Relaxed point defects in Zn4As2O9 (P21/c)

Each is one defect in a periodic cell, named by the atoms that it adds and removes. Nearby atoms may have rearranged, and its site needn't be the most stable one. Unless it was free, the lattice is the bulk crystal's, which may come from another functional.

O in place of one Zn atom (As16O73Zn31, charge -1, atomic moments summing to 0.9 μB), loosely relaxed in r2SCAN:
120
Lattice="5.3488 0 -8.9309 9.7979 -8.1839 0.0023 -9.7979 -8.1839 -0.0023" pbc="T T T"
Zn 5.55 -6.625 -8.912
O 0.582 -9.845 -8.763
O 10.142 -6.781 -8.844
Zn 8.358 -13.612 -8.699
O -0.133 -6.902 -8.661
Zn 8.627 -5.56 -8.707
Zn 2.478 -6.084 -8.572
Zn 12.03 -6.131 -8.52
O 3.836 -10.919 -8.084
O 3.759 -2.698 -8.122
O -2.476 -9.43 -7.971
O 4.268 -5.384 -7.978
O 1.537 -4.407 -7.977
O 4.194 -13.606 -7.916
O 1.581 -12.537 -7.897
O 7.266 -9.586 -7.906
O 4.802 -8.182 -7.765
O -4.988 -8.227 -7.742
Zn 10.411 -8.394 -7.556
O 7.248 -6.764 -7.593
Zn 0.662 -8.542 -7.476
O -2.643 -6.632 -7.503
O 8.765 -12.379 -7.184
O 8.759 -4.249 -7.164
O 2.276 -7.547 -7.051
As 4.265 -3.939 -7.065
As 4.222 -12.179 -7.006
O 12.092 -7.652 -6.988
As 7.445 -8.27 -6.854
As -2.352 -8.173 -6.849
As 0.566 -12.332 -6.558
As 0.593 -4.169 -6.582
O 5.804 -3.456 -6.643
As 3.826 -16.268 -6.369
O 5.732 -11.713 -6.372
As 3.793 -8.042 -6.418
O -0.757 -8.258 -6.168
O 9.04 -8.348 -6.196
O 0.836 -2.636 -5.91
Zn 7.406 -12.488 -5.804
O 0.765 -10.83 -5.799
Zn 7.358 -4.125 -5.815
O 3.189 -12.283 -5.674
O 3.238 -4.117 -5.729
O 0.76 -13.645 -5.498
O 3.775 -9.471 -5.522
O 6.42 -8.408 -5.508
O -3.367 -8.317 -5.507
O 0.747 -5.447 -5.483
O 4.212 -14.962 -5.35
O 4.216 -6.781 -5.354
O 3.871 -1.294 -5.417
Zn 5.79 -10.185 -4.829
Zn -0.596 -9.657 -4.662
Zn 9.234 -9.701 -4.667
O 7.68 -10.861 -4.539
O -2.168 -10.785 -4.472
Zn 2.554 -10.711 -4.522
Zn 2.587 -2.525 -4.535
Zn 2.765 -13.897 -4.431
Zn 2.809 -5.673 -4.425
O 7.449 -5.5 -4.438
Zn -3.931 -9.806 -4.324
Zn 5.946 -6.712 -4.284
O -2.315 -5.538 -4.336
Zn -3.896 -6.689 -4.2
Zn -0.443 -6.23 -4.06
Zn 9.344 -6.223 -4.137
O 1.138 -1.414 -3.657
O 1.146 -9.601 -3.62
O 1.492 -15.093 -3.462
O 8.648 -7.989 -3.52
O 1.543 -6.903 -3.468
O 4.619 -2.853 -3.461
O 4.578 -10.873 -3.412
O -1.044 -8.037 -3.438
O 2.146 -12.287 -3.265
O 2.182 -4.1 -3.282
O 4.552 -13.672 -3.219
Zn -2.12 -12.139 -3.095
O 4.549 -5.639 -3.056
Zn -2.034 -3.92 -3.057
O -3.691 -8.238 -2.884
O 6.091 -8.08 -2.771
O -0.422 -12.869 -2.608
As 1.552 -8.332 -2.562
As 1.585 -0.167 -2.555
O -0.346 -4.682 -2.538
As 4.753 -12.226 -2.394
As 4.76 -4.113 -2.342
As -2.153 -8.195 -2.143
As 7.7 -8.179 -2.128
As 1.073 -12.403 -1.971
O 3.077 -8.795 -1.965
O -6.7 -8.735 -1.965
As 1.172 -4.213 -1.926
O -3.434 -12.229 -1.697
O -3.448 -3.968 -1.742
O -1.885 -9.685 -1.371
O 7.894 -9.708 -1.44
Zn 4.739 -8 -1.402
O 10.252 -8.223 -1.274
O 0.577 -8.206 -1.192
O -1.875 -6.842 -1.158
O 1.116 -10.983 -1.053
O 3.746 -12.098 -1.024
O 7.849 -6.881 -1.039
O 3.747 -3.892 -1.009
O 1.173 -2.781 -1.041
O 1.42 -13.668 -0.883
O 1.586 -5.497 -0.881
O -4.525 -6.664 -0.66
Zn -6.553 -10.096 -0.506
Zn 3.097 -10.276 -0.422
Zn -3.232 -10.845 -0.198
Zn 6.518 -10.8 -0.23
Zn -0.157 -9.773 -0.087
O 4.983 -9.633 -0.1
Zn 0.053 -14.856 0
Zn -0.068 -1.611 -0.024

O in place of one As atom (As15O73Zn32, charge +1), loosely relaxed in r2SCAN:
120
Lattice="5.3488 0 -8.9309 9.7979 -8.1839 0.0023 -9.7979 -8.1839 -0.0023" pbc="T T T"
Zn 5.53 -14.796 -8.919
O 0.344 -6.776 -8.863
Zn 5.423 -6.633 -8.884
Zn 5.426 -9.853 -8.76
O 10.09 -6.761 -8.826
Zn -1.165 -5.574 -8.753
Zn 8.561 -5.568 -8.723
Zn 11.932 -6.064 -8.599
Zn 2.216 -6.08 -8.537
O 3.833 -10.869 -8.34
O 3.803 -2.69 -8.065
O 1.609 -12.478 -7.929
O -2.551 -9.527 -7.903
O 7.303 -9.501 -7.861
O 4.178 -5.397 -7.905
O 1.548 -4.284 -7.94
O 4.275 -13.406 -7.66
O 4.858 -8.194 -7.679
O -4.957 -8.107 -7.714
Zn 0.601 -8.365 -7.555
O -2.565 -6.7 -7.56
Zn 10.393 -8.353 -7.512
O 7.213 -6.678 -7.507
O 8.753 -12.401 -7.233
O 8.801 -4.219 -7.174
O 4.212 -12.235 -6.994
O 2.281 -7.591 -7.008
O 12.088 -7.554 -7.034
As 4.197 -3.965 -7.002
As -2.366 -8.224 -6.834
As 7.434 -8.184 -6.779
As 0.612 -12.323 -6.565
As 0.554 -4.127 -6.571
O 5.807 -11.542 -6.526
As 3.786 -16.219 -6.387
As 3.788 -8.053 -6.378
O 5.709 -3.507 -6.374
O -0.765 -8.323 -6.186
O 9.039 -8.261 -6.135
Zn 7.337 -12.515 -5.921
O 3.432 -12.291 -5.901
O 0.751 -2.606 -5.858
O 0.876 -10.823 -5.828
Zn 7.401 -4.259 -5.835
O 3.153 -4.1 -5.678
O 0.849 -13.616 -5.485
O 3.79 -9.516 -5.525
O -3.37 -8.388 -5.474
O 0.728 -5.436 -5.506
O 3.789 -1.29 -5.501
O 6.447 -8.387 -5.414
O 4.19 -14.973 -5.294
O 4.192 -6.814 -5.286
Zn 5.737 -10.22 -4.947
Zn -4.016 -10.182 -4.832
Zn -0.593 -9.686 -4.661
Zn 9.167 -9.67 -4.658
O 7.639 -10.886 -4.609
O -2.129 -10.85 -4.542
Zn 2.562 -10.633 -4.478
Zn 2.53 -2.526 -4.516
Zn 2.792 -13.929 -4.393
Zn 2.768 -5.687 -4.411
O -2.327 -5.547 -4.446
O 7.486 -5.516 -4.375
Zn -3.858 -6.732 -4.257
Zn 5.93 -6.68 -4.233
Zn -0.437 -6.226 -4.104
Zn 9.361 -6.19 -4.113
O 1.103 -9.597 -3.596
O 1.088 -1.429 -3.614
O 4.591 -10.939 -3.482
O 1.512 -15.103 -3.448
O -1.12 -8.002 -3.437
O 8.702 -7.952 -3.401
O 1.485 -6.909 -3.431
O 4.575 -2.747 -3.432
O 2.225 -12.292 -3.328
O 2.133 -4.104 -3.247
O 4.597 -13.752 -3.112
O 4.517 -5.572 -3.1
Zn -2.069 -3.963 -3.146
Zn -2.063 -12.084 -3.05
O -3.705 -8.087 -2.735
O -0.327 -12.819 -2.604
O 6.139 -7.91 -2.626
As 1.519 -0.17 -2.552
As 1.502 -8.337 -2.514
O -0.411 -4.713 -2.541
As 4.793 -12.231 -2.396
As 4.734 -4.062 -2.372
As -2.108 -8.196 -2.071
As 1.187 -12.394 -1.968
As 7.739 -8.049 -2.008
O -6.76 -8.812 -1.946
O 3.037 -8.788 -1.937
As 1.1 -4.245 -1.915
O -3.406 -3.927 -1.757
O -3.462 -12.201 -1.724
O -1.926 -9.776 -1.448
Zn -5.08 -8.044 -1.384
Zn 4.701 -8.021 -1.363
O 7.892 -9.563 -1.28
O 0.479 -8.251 -1.17
O 10.307 -8.205 -1.203
O 1.245 -10.968 -1.061
O 3.792 -12.09 -1.037
O -1.943 -6.915 -0.978
O 3.745 -3.907 -0.997
O 1.114 -2.815 -1.008
O 1.557 -13.669 -0.89
O 7.968 -6.724 -0.928
O 1.498 -5.516 -0.845
Zn -6.716 -10.303 -0.384
Zn 3.145 -10.303 -0.366
Zn -3.301 -10.809 -0.21
Zn 6.534 -10.773 -0.191
O -4.83 -9.635 -0.075
O 4.985 -9.605 -0.053
Zn -0.124 -1.575 -0.009

O in place of one As atom (As15O73Zn32, charge -1, atomic moments summing to 1.7 μB), loosely relaxed in r2SCAN:
120
Lattice="5.3488 0 -8.9309 9.7979 -8.1839 0.0023 -9.7979 -8.1839 -0.0023" pbc="T T T"
Zn 5.513 -14.761 -8.878
Zn 5.234 -9.78 -8.927
O 0.438 -6.65 -8.931
O 10.126 -6.703 -8.848
Zn 5.393 -6.623 -8.828
Zn -1.147 -5.56 -8.752
Zn 8.552 -5.562 -8.744
Zn 12.031 -6.048 -8.576
O 4.213 -13.525 -7.97
O 3.783 -10.835 -7.977
O -2.528 -9.535 -7.967
O 4.155 -5.337 -7.976
O 3.782 -2.595 -8.005
O 1.574 -12.452 -7.918
O 7.25 -9.518 -7.921
O 1.54 -4.179 -7.889
O -4.942 -8.169 -7.745
Zn 0.725 -8.192 -7.672
Zn 10.4 -8.301 -7.559
O 4.715 -8.22 -7.649
O -2.531 -6.709 -7.605
O 7.199 -6.71 -7.552
O 8.744 -12.39 -7.232
O 8.728 -4.169 -7.239
As 4.212 -12.151 -6.979
O 12.111 -7.571 -7.044
As 4.179 -3.933 -7.034
As -2.321 -8.238 -6.897
As 7.438 -8.226 -6.835
As 0.529 -12.339 -6.585
O 2.154 -7.989 -6.464
As 0.547 -4.123 -6.548
As 3.823 -16.209 -6.41
O 5.729 -11.711 -6.357
O 5.696 -3.505 -6.377
O -0.717 -8.314 -6.289
O 9.039 -8.331 -6.197
As 3.792 -8.161 -6.228
Zn 7.414 -12.485 -5.832
O 0.764 -10.85 -5.813
Zn 7.387 -4.244 -5.836
O 0.713 -2.637 -5.756
O 3.161 -4.09 -5.683
O 0.661 -13.681 -5.577
O 3.203 -12.313 -5.628
O -3.316 -8.402 -5.53
O 6.459 -8.383 -5.465
O 0.717 -5.463 -5.524
O 4.285 -14.893 -5.423
O 3.816 -1.209 -5.411
O 4.217 -6.804 -5.278
O 3.986 -9.557 -5.23
Zn -4 -10.151 -4.804
Zn 5.82 -10.198 -4.756
Zn -0.573 -9.644 -4.743
Zn 2.456 -10.704 -4.575
Zn 9.177 -9.686 -4.635
O 7.632 -10.885 -4.488
O -2.113 -10.833 -4.547
Zn 2.74 -5.69 -4.47
Zn 2.552 -2.519 -4.51
O -2.353 -5.56 -4.388
O 7.467 -5.488 -4.364
Zn 2.934 -13.862 -4.271
Zn -3.817 -6.8 -4.271
Zn 5.936 -6.665 -4.262
Zn -0.452 -6.197 -4.087
Zn 9.359 -6.173 -4.094
O 1.12 -9.589 -3.58
O 1.129 -1.398 -3.602
O 1.526 -15.074 -3.496
O -1.072 -8.027 -3.488
O 8.695 -7.966 -3.483
O 4.589 -2.784 -3.458
O 1.487 -6.87 -3.438
O 2.139 -12.273 -3.305
O 2.209 -4.112 -3.243
Zn -2.05 -12.052 -3.051
O 4.544 -10.87 -3.027
O -5.365 -6.262 -2.99
O 4.564 -5.605 -3.025
Zn -2.168 -3.969 -3.015
O -3.641 -8.315 -2.821
O 6.102 -8.073 -2.772
O -0.352 -4.689 -2.658
As 1.536 -0.119 -2.557
O -0.372 -12.863 -2.513
As 1.496 -8.295 -2.535
As 4.759 -4.063 -2.357
O 4.613 -12.012 -2.312
As -2.065 -8.289 -2.129
As 7.704 -8.11 -2.109
As 1.158 -12.39 -1.937
O -6.75 -8.751 -1.92
O 3.027 -8.675 -1.903
As 1.118 -4.237 -1.948
O -3.437 -12.138 -1.708
Zn -5.083 -7.8 -1.571
O -1.784 -9.807 -1.422
O 7.925 -9.607 -1.373
Zn 4.744 -7.93 -1.411
O -3.02 -4.101 -1.406
O 3.808 -11.974 -1.158
O 0.476 -8.183 -1.183
O 10.292 -8.141 -1.231
O 7.845 -6.778 -1.074
O 1.111 -2.797 -1.062
O 1.173 -10.975 -1.009
O -1.974 -7.011 -1.027
O 3.767 -3.865 -0.992
O 1.605 -13.655 -0.881
O 1.488 -5.492 -0.848
Zn 3.132 -10.183 -0.461
Zn -6.608 -10.221 -0.407
Zn 6.512 -10.755 -0.291
Zn -3.192 -5.618 -0.256
Zn -3.266 -10.751 -0.189
O -4.754 -9.523 -0.134
O 4.998 -9.541 -0.101
Zn -0.13 -1.591 -0.067

O in place of one As atom (As15O73Zn32, charge -3), loosely relaxed in r2SCAN:
120
Lattice="5.3488 0 -8.9309 9.7979 -8.1839 0.0023 -9.7979 -8.1839 -0.0023" pbc="T T T"
Zn 5.512 -14.776 -8.856
O 10.077 -6.774 -8.883
Zn 5.462 -6.748 -8.908
O 0.322 -6.833 -8.774
Zn -1.166 -10.641 -8.734
Zn -1.16 -5.596 -8.658
Zn 11.919 -6.006 -8.647
Zn 8.647 -5.468 -8.618
O 3.995 -13.59 -8.527
O 3.969 -11.27 -8.527
Zn 2.193 -6.177 -8.519
O 3.862 -2.736 -8.091
O 1.394 -12.459 -8.017
Zn 5.628 -10.292 -8.035
O -2.489 -9.391 -7.94
O 7.513 -9.286 -7.93
O 4.231 -5.439 -7.95
O 1.6 -4.342 -7.912
O -5.007 -8.18 -7.769
O 4.166 -12.445 -7.69
O 4.859 -8.341 -7.664
Zn 10.466 -8.358 -7.606
O -2.639 -6.622 -7.501
Zn 0.675 -8.62 -7.408
O 7.275 -6.541 -7.426
O 8.743 -3.888 -7.382
O 8.792 -12.406 -7.147
O 2.296 -7.639 -6.982
As 4.282 -4.013 -7.027
O 12.058 -7.529 -6.917
As -2.349 -8.138 -6.811
As 7.59 -8.064 -6.762
As 0.601 -4.13 -6.549
As 3.803 -16.184 -6.395
As 0.782 -12.153 -6.447
O 5.922 -11.152 -6.358
As 3.822 -8.067 -6.352
O 5.801 -3.583 -6.398
O -0.761 -8.131 -6.155
O 0.663 -10.448 -6.132
O 9.192 -8.196 -6.139
O 0.852 -2.597 -5.876
Zn 7.292 -12.268 -5.831
Zn 7.647 -4.326 -5.832
O 3.227 -4.097 -5.698
O -0.035 -13.358 -5.554
O 2.336 -12.308 -5.591
O -3.376 -8.37 -5.479
O 0.785 -5.424 -5.466
O 3.845 -1.257 -5.498
O 4.248 -14.874 -5.399
O 6.55 -8.269 -5.45
O 4.235 -6.733 -5.376
O 3.79 -9.401 -5.33
Zn -3.979 -10.232 -4.944
Zn 5.861 -10.083 -4.769
Zn -0.577 -9.612 -4.689
Zn 9.297 -9.623 -4.676
O -2.092 -10.806 -4.59
Zn 2.618 -2.499 -4.477
Zn 2.811 -13.784 -4.4
O 7.801 -10.75 -4.376
Zn 2.628 -10.734 -4.45
Zn 2.755 -5.693 -4.441
O -2.33 -5.451 -4.439
Zn -3.857 -6.654 -4.268
Zn 5.926 -6.657 -4.261
O 7.373 -5.413 -4.22
Zn -0.474 -6.191 -4.112
Zn 9.248 -6.091 -3.9
O 1.397 -14.958 -3.571
O 1.107 -9.672 -3.581
O 1.179 -1.34 -3.639
O -1.138 -7.969 -3.469
O 8.668 -7.98 -3.454
O 1.516 -6.979 -3.524
O 4.625 -2.832 -3.518
O 4.621 -10.978 -3.422
O 2.089 -4.103 -3.286
O 4.515 -13.754 -3.115
O 4.486 -5.659 -3.074
O 2.266 -12.215 -3.036
Zn -2.027 -11.85 -2.974
Zn -1.989 -3.891 -3.039
O 5.998 -8.299 -2.894
O -3.736 -7.961 -2.725
As 1.569 -0.014 -2.632
As 1.501 -8.367 -2.54
O -0.377 -4.788 -2.466
O -0.353 -12.714 -2.448
As 4.755 -4.115 -2.411
As 4.772 -12.27 -2.339
O -6.634 -8.517 -2.287
As 7.592 -8.327 -2.193
As -2.138 -8.237 -2.116
O 3.058 -8.801 -1.975
As 1.152 -4.283 -1.877
As 1.165 -12.336 -1.774
O -3.47 -12.272 -1.737
O -3.405 -4.075 -1.729
O -2.073 -9.849 -1.649
O 7.948 -9.833 -1.485
Zn 4.719 -7.954 -1.459
Zn -5.085 -8.094 -1.301
O 0.47 -8.242 -1.235
O 10.376 -8.138 -1.246
O 7.58 -7.109 -1.061
O 3.694 -3.924 -1.119
O 1.136 -2.871 -0.951
O 3.89 -12.095 -0.9
O -1.947 -7.04 -0.923
O 1.581 -5.581 -0.858
O 1.586 -13.685 -0.821
O 1.276 -10.957 -0.799
Zn 3.203 -10.246 -0.424
Zn -3.212 -10.892 -0.199
Zn 6.574 -10.878 -0.201
O -4.774 -9.682 -0.092
O 5.098 -9.607 -0.13
Zn -0.107 -1.568 -0.124

O in place of one As atom (As15O73Zn32, charge -2, atomic moments summing to 0.9 μB), loosely relaxed in r2SCAN:
120
Lattice="5.3488 0 -8.9309 9.7979 -8.1839 0.0023 -9.7979 -8.1839 -0.0023" pbc="T T T"
Zn 5.493 -14.781 -8.884
Zn -1.228 -10.649 -8.759
O 0.318 -6.838 -8.783
O 10.09 -6.773 -8.84
Zn -1.159 -5.599 -8.689
Zn 11.939 -6.019 -8.603
Zn 8.645 -5.478 -8.615
Zn 2.192 -6.185 -8.516
O 3.923 -11.204 -8.381
O 4.056 -13.472 -8.256
Zn 5.667 -10.164 -8.166
O 3.886 -2.752 -8.101
O 1.411 -12.457 -8.044
O -2.512 -9.389 -7.912
O 7.532 -9.301 -7.895
O 4.227 -5.465 -7.915
O 1.613 -4.341 -7.935
O -5 -8.142 -7.768
O 4.885 -8.317 -7.683
Zn 10.459 -8.371 -7.553
O 4.097 -12.299 -7.513
O -2.643 -6.606 -7.487
Zn 0.648 -8.622 -7.405
O 7.293 -6.54 -7.38
O 8.767 -3.883 -7.384
O 8.817 -12.408 -7.188
O 2.302 -7.676 -7.012
O 12.077 -7.498 -6.959
As 4.284 -4.022 -7.024
As -2.363 -8.124 -6.795
As 7.588 -8.067 -6.727
O 5.955 -11.291 -6.557
As 0.621 -4.136 -6.568
As 0.764 -12.152 -6.476
As 3.808 -16.17 -6.392
As 3.824 -8.098 -6.377
O 5.803 -3.597 -6.389
O 0.682 -10.451 -6.128
O 9.184 -8.205 -6.09
O -0.773 -8.131 -6.138
Zn 7.335 -12.377 -5.89
Zn 7.638 -4.351 -5.853
O 0.843 -2.606 -5.878
O 3.223 -4.103 -5.7
O -0.038 -13.347 -5.556
O 2.331 -12.334 -5.629
O 3.819 -9.509 -5.456
O -3.389 -8.37 -5.464
O 0.786 -5.433 -5.483
O 3.825 -1.259 -5.529
O 4.242 -14.872 -5.378
O 6.529 -8.344 -5.434
O 4.211 -6.807 -5.342
Zn -3.984 -10.239 -4.948
Zn 5.825 -10.206 -4.92
Zn -0.59 -9.623 -4.689
O -2.097 -10.821 -4.593
Zn 9.256 -9.653 -4.646
O 7.749 -10.813 -4.474
Zn 2.584 -10.737 -4.493
Zn 2.747 -5.695 -4.451
Zn 2.603 -2.496 -4.49
Zn 2.802 -13.787 -4.399
O -2.322 -5.493 -4.447
Zn -3.862 -6.689 -4.233
Zn 5.912 -6.68 -4.243
O 7.373 -5.45 -4.245
Zn -0.452 -6.22 -4.111
Zn 9.254 -6.112 -3.928
O 1.39 -14.963 -3.583
O 1.11 -9.663 -3.596
O 1.152 -1.357 -3.64
O 4.62 -10.991 -3.499
O 1.505 -6.972 -3.504
O 4.61 -2.818 -3.524
O -1.129 -7.995 -3.435
O 8.678 -7.977 -3.419
O 2.096 -4.104 -3.282
O 4.535 -13.746 -3.114
O 2.225 -12.227 -3.072
O 4.472 -5.65 -3.101
Zn -1.994 -3.932 -3.096
Zn -2.055 -11.93 -3.033
O 6.054 -8.139 -2.757
O -3.729 -7.99 -2.696
As 1.573 -0.024 -2.653
As 1.507 -8.375 -2.539
O -0.373 -4.759 -2.463
O -0.387 -12.738 -2.414
As 4.789 -12.247 -2.371
O -6.613 -8.512 -2.374
As 4.733 -4.112 -2.43
As -2.134 -8.245 -2.083
As 7.649 -8.201 -2.098
O 3.071 -8.817 -1.996
As 1.162 -4.273 -1.872
O -3.481 -12.266 -1.763
As 1.145 -12.337 -1.796
O -3.393 -4.002 -1.76
O -2.052 -9.839 -1.552
O 7.951 -9.707 -1.38
Zn 4.683 -7.946 -1.41
Zn -5.119 -8.108 -1.302
O 0.507 -8.264 -1.205
O 10.428 -8.147 -1.238
O 3.699 -3.943 -1.116
O 3.877 -12.079 -0.951
O 7.793 -6.916 -1.013
O -1.926 -7.009 -0.93
O 1.175 -2.861 -0.937
O 1.555 -13.661 -0.8
O 1.261 -10.939 -0.843
O 1.569 -5.572 -0.839
Zn 3.215 -10.252 -0.42
Zn -3.284 -10.885 -0.26
Zn 6.585 -10.849 -0.195
O -4.831 -9.685 -0.088
O 5.089 -9.602 -0.094
Zn -0.075 -1.563 -0.091
Zn 0.084 -6.72 -0.016

Zn in place of one O atom (As16O71Zn33, charge +2), loosely relaxed in r2SCAN:
120
Lattice="5.3488 0 -8.9309 9.7979 -8.1839 0.0023 -9.7979 -8.1839 -0.0023" pbc="T T T"
Zn 5.434 -6.539 -8.876
O 0.378 -6.797 -8.821
O 10.065 -6.812 -8.775
Zn -0.968 -5.484 -8.787
Zn 5.446 -1.511 -8.791
Zn 8.59 -5.55 -8.735
Zn 11.873 -6.202 -8.46
Zn 2.26 -6.067 -8.504
O 3.975 -13.732 -8.172
O 3.871 -2.573 -8.062
O 3.914 -10.917 -8.045
O 1.684 -12.446 -7.889
O 4.185 -5.291 -7.887
O 1.493 -4.276 -7.944
O -2.466 -9.48 -7.835
O 7.4 -9.474 -7.773
O 4.87 -8.142 -7.686
O -4.89 -8.019 -7.684
Zn 6.046 -14.422 -7.635
Zn 10.403 -8.569 -7.472
Zn 0.661 -8.409 -7.496
O 7.231 -6.593 -7.532
As 4.135 -12.337 -7.151
O 8.828 -4.152 -7.212
O 8.702 -12.527 -7.148
O 12.074 -7.725 -6.959
O 2.317 -7.57 -6.969
As 4.229 -3.86 -6.981
O 5.823 -12.607 -6.876
As -2.308 -8.079 -6.811
As 7.458 -8.096 -6.802
As 0.625 -12.262 -6.569
As 0.515 -4.072 -6.568
As 3.824 -16.246 -6.351
As 3.841 -7.996 -6.346
O 5.746 -3.467 -6.324
O -0.698 -8.255 -6.142
O 9.074 -8.098 -6.091
O 10.393 -10.648 -6.046
Zn 7.335 -12.216 -5.752
O 0.878 -10.762 -5.836
Zn 7.457 -4.216 -5.839
O 3.345 -12.304 -5.661
O 3.122 -3.963 -5.697
O 0.822 -13.594 -5.531
O 6.45 -8.209 -5.453
O 4.222 -14.922 -5.355
O 3.88 -9.408 -5.4
O -3.265 -8.369 -5.395
O 0.76 -5.293 -5.419
O 3.933 -1.283 -5.428
O 4.192 -6.682 -5.307
Zn -3.871 -10.137 -4.756
Zn 9.203 -9.742 -4.69
Zn -0.571 -9.615 -4.645
Zn 9.314 -6.57 -4.604
O -2.016 -10.896 -4.475
Zn 2.565 -10.7 -4.509
O 7.504 -10.732 -4.504
Zn 2.689 -5.626 -4.501
Zn 2.737 -13.884 -4.397
Zn 5.714 -9.791 -4.431
O 7.604 -5.561 -4.413
O -2.358 -5.428 -4.356
Zn 5.931 -6.57 -4.282
Zn 2.785 -2.487 -4.315
Zn -3.846 -6.688 -4.223
Zn -0.485 -6.125 -4.076
O 1.133 -9.591 -3.575
O 1.161 -1.474 -3.648
O 1.407 -15.129 -3.489
O 4.501 -11.009 -3.451
O 8.631 -8.145 -3.478
O 1.498 -6.857 -3.457
O -1.075 -7.932 -3.41
O 4.702 -2.801 -3.403
O 2 -12.339 -3.207
O 2.267 -4.101 -3.197
O 4.449 -13.827 -3.057
Zn -1.877 -12.222 -3.083
O 4.699 -5.646 -2.963
Zn -2.093 -3.829 -2.997
O 5.919 -8.336 -2.919
O -3.675 -8.036 -2.69
As 1.534 -8.284 -2.552
O -0.35 -4.547 -2.593
As 1.509 -0.19 -2.572
As 4.715 -12.301 -2.385
As 7.517 -8.458 -2.25
As 4.895 -4.097 -2.31
O -0.388 -12.91 -2.025
O 3.063 -8.746 -1.96
As -2.072 -8.087 -2.047
O -6.771 -8.782 -1.938
As 1.159 -4.166 -1.914
As 1.24 -12.418 -1.704
O -3.289 -12.159 -1.712
O -3.518 -4.066 -1.697
O 7.81 -9.969 -1.59
Zn -5.069 -8.062 -1.358
Zn 4.703 -7.917 -1.397
O -1.849 -9.589 -1.295
O 0.559 -8.154 -1.17
O 10.238 -8.172 -1.241
O 7.491 -7.155 -1.153
Zn -0.507 -14.603 -1.056
O 3.649 -12.082 -1.059
O -1.889 -6.765 -0.999
O 3.887 -3.915 -0.958
O 1.227 -2.728 -1.011
O 1.237 -10.954 -0.867
O 1.508 -5.434 -0.836
O 1.578 -13.754 -0.59
Zn 3.128 -10.181 -0.397
Zn -6.635 -10.328 -0.288
Zn -3.192 -10.764 -0.232
Zn 6.548 -10.836 -0.179
O -4.765 -9.629 -0.055
O 5.023 -9.621 -0.135
Zn -0.118 -9.706 -0.042

Zn in place of one O atom (As16O71Zn33, charge +4), loosely relaxed in r2SCAN:
120
Lattice="5.3488 0 -8.9309 9.7979 -8.1839 0.0023 -9.7979 -8.1839 -0.0023" pbc="T T T"
O 10.139 -6.763 -8.868
Zn 5.489 -6.612 -8.877
Zn 8.587 -5.621 -8.753
Zn 8.294 -13.379 -8.68
Zn 12.012 -6.121 -8.554
O 4.2 -5.23 -8.093
O 3.689 -2.606 -8.095
O 1.605 -12.521 -7.955
O 3.809 -10.87 -8.035
O 7.202 -9.448 -7.953
O 4.185 -13.582 -7.891
O -2.444 -9.484 -7.884
O 1.09 -5.104 -7.863
O 4.67 -8.147 -7.772
O -4.851 -8.108 -7.741
Zn 10.408 -8.331 -7.552
O 7.178 -6.642 -7.565
O -1.534 -6.724 -7.497
Zn 0.94 -9.514 -7.282
O 8.791 -4.209 -7.258
O 8.615 -12.112 -7.16
As 4.176 -3.883 -7.055
As 4.22 -12.156 -6.977
O 12.154 -7.651 -7.047
As -2.061 -8.221 -6.852
As 7.413 -8.169 -6.865
O 2.093 -7.971 -6.884
As 0.593 -12.426 -6.61
Zn 0.533 -6.814 -6.636
As 0.44 -4.071 -6.614
As 3.886 -16.194 -6.411
O 5.726 -11.656 -6.376
As 3.738 -8.094 -6.372
O 5.681 -3.441 -6.431
O -0.478 -8.549 -6.178
O 9.014 -8.261 -6.229
O 0.896 -2.543 -6.093
O 0.83 -10.888 -5.891
Zn 7.374 -4.262 -5.95
O 3.067 -4.106 -5.792
Zn 7.367 -12.355 -5.68
O 3.196 -12.288 -5.631
O -3.152 -8.175 -5.571
O 0.772 -13.701 -5.534
O 6.381 -8.32 -5.531
O 3.946 -1.271 -5.485
O 3.861 -9.484 -5.408
O 4.093 -6.731 -5.426
O 0.461 -5.286 -5.383
O 4.256 -14.959 -5.299
Zn -3.941 -10.042 -4.981
Zn 5.78 -10.101 -4.828
Zn 9.221 -9.569 -4.708
O -2.164 -10.822 -4.615
Zn 2.516 -2.48 -4.648
O 7.681 -10.713 -4.504
Zn -0.589 -9.739 -4.521
O 7.45 -5.509 -4.49
Zn 2.818 -13.883 -4.387
Zn 2.645 -10.725 -4.409
Zn 5.897 -6.666 -4.385
Zn 2.821 -5.633 -4.328
Zn -3.848 -6.609 -4.234
Zn 9.342 -6.181 -4.159
O -2.37 -5.375 -4.208
Zn -0.547 -6.068 -3.767
O 1.154 -1.378 -3.694
O 1.155 -9.607 -3.627
O -1.082 -7.973 -3.49
O 8.678 -7.934 -3.538
O 1.464 -6.872 -3.528
O 1.539 -15.059 -3.427
O 4.695 -10.932 -3.328
O 2.115 -4.023 -3.292
O 4.713 -2.615 -3.295
O 2.202 -12.302 -3.191
Zn -2.117 -12.141 -3.201
O 4.563 -5.489 -3.232
O 4.584 -13.779 -2.977
Zn -2.03 -3.647 -2.97
O -3.664 -8.1 -2.851
O 6.045 -8.044 -2.829
O -0.414 -12.85 -2.631
As 1.5 -8.292 -2.584
As 1.542 -0.141 -2.566
O -0.427 -4.565 -2.395
As 4.796 -4.065 -2.363
As 4.767 -12.261 -2.297
As 7.651 -8.132 -2.219
As -2.091 -8.185 -2.14
Zn -4.981 -9.151 -2.031
O 3.023 -8.731 -1.973
As 1.061 -12.391 -1.943
As 1.16 -4.185 -1.894
O -3.393 -12.299 -1.756
O -6.814 -8.755 -1.791
O 7.898 -9.677 -1.538
O -3.408 -3.989 -1.545
O -1.884 -9.708 -1.444
Zn 4.704 -7.969 -1.431
O 0.464 -8.171 -1.25
O 10.232 -8.214 -1.286
O -1.931 -6.86 -1.104
O 7.803 -6.872 -1.086
O 1.118 -10.97 -1.03
O 3.749 -3.958 -1.046
O 3.778 -12.044 -0.931
O 1.558 -5.525 -0.927
O 1.169 -2.793 -0.93
O 1.363 -13.66 -0.811
Zn 3.047 -10.198 -0.421
Zn -3.099 -10.961 -0.309
Zn 6.557 -10.475 -0.314
Zn -6.724 -10.388 -0.305
Zn -0.163 -14.785 -0.207
O -4.74 -9.827 -0.187
Zn -2.813 -5.427 -0.24
O 4.937 -9.569 -0.107
Zn -0.119 -1.53 -0.053
Zn -0.109 -9.744 -0.005
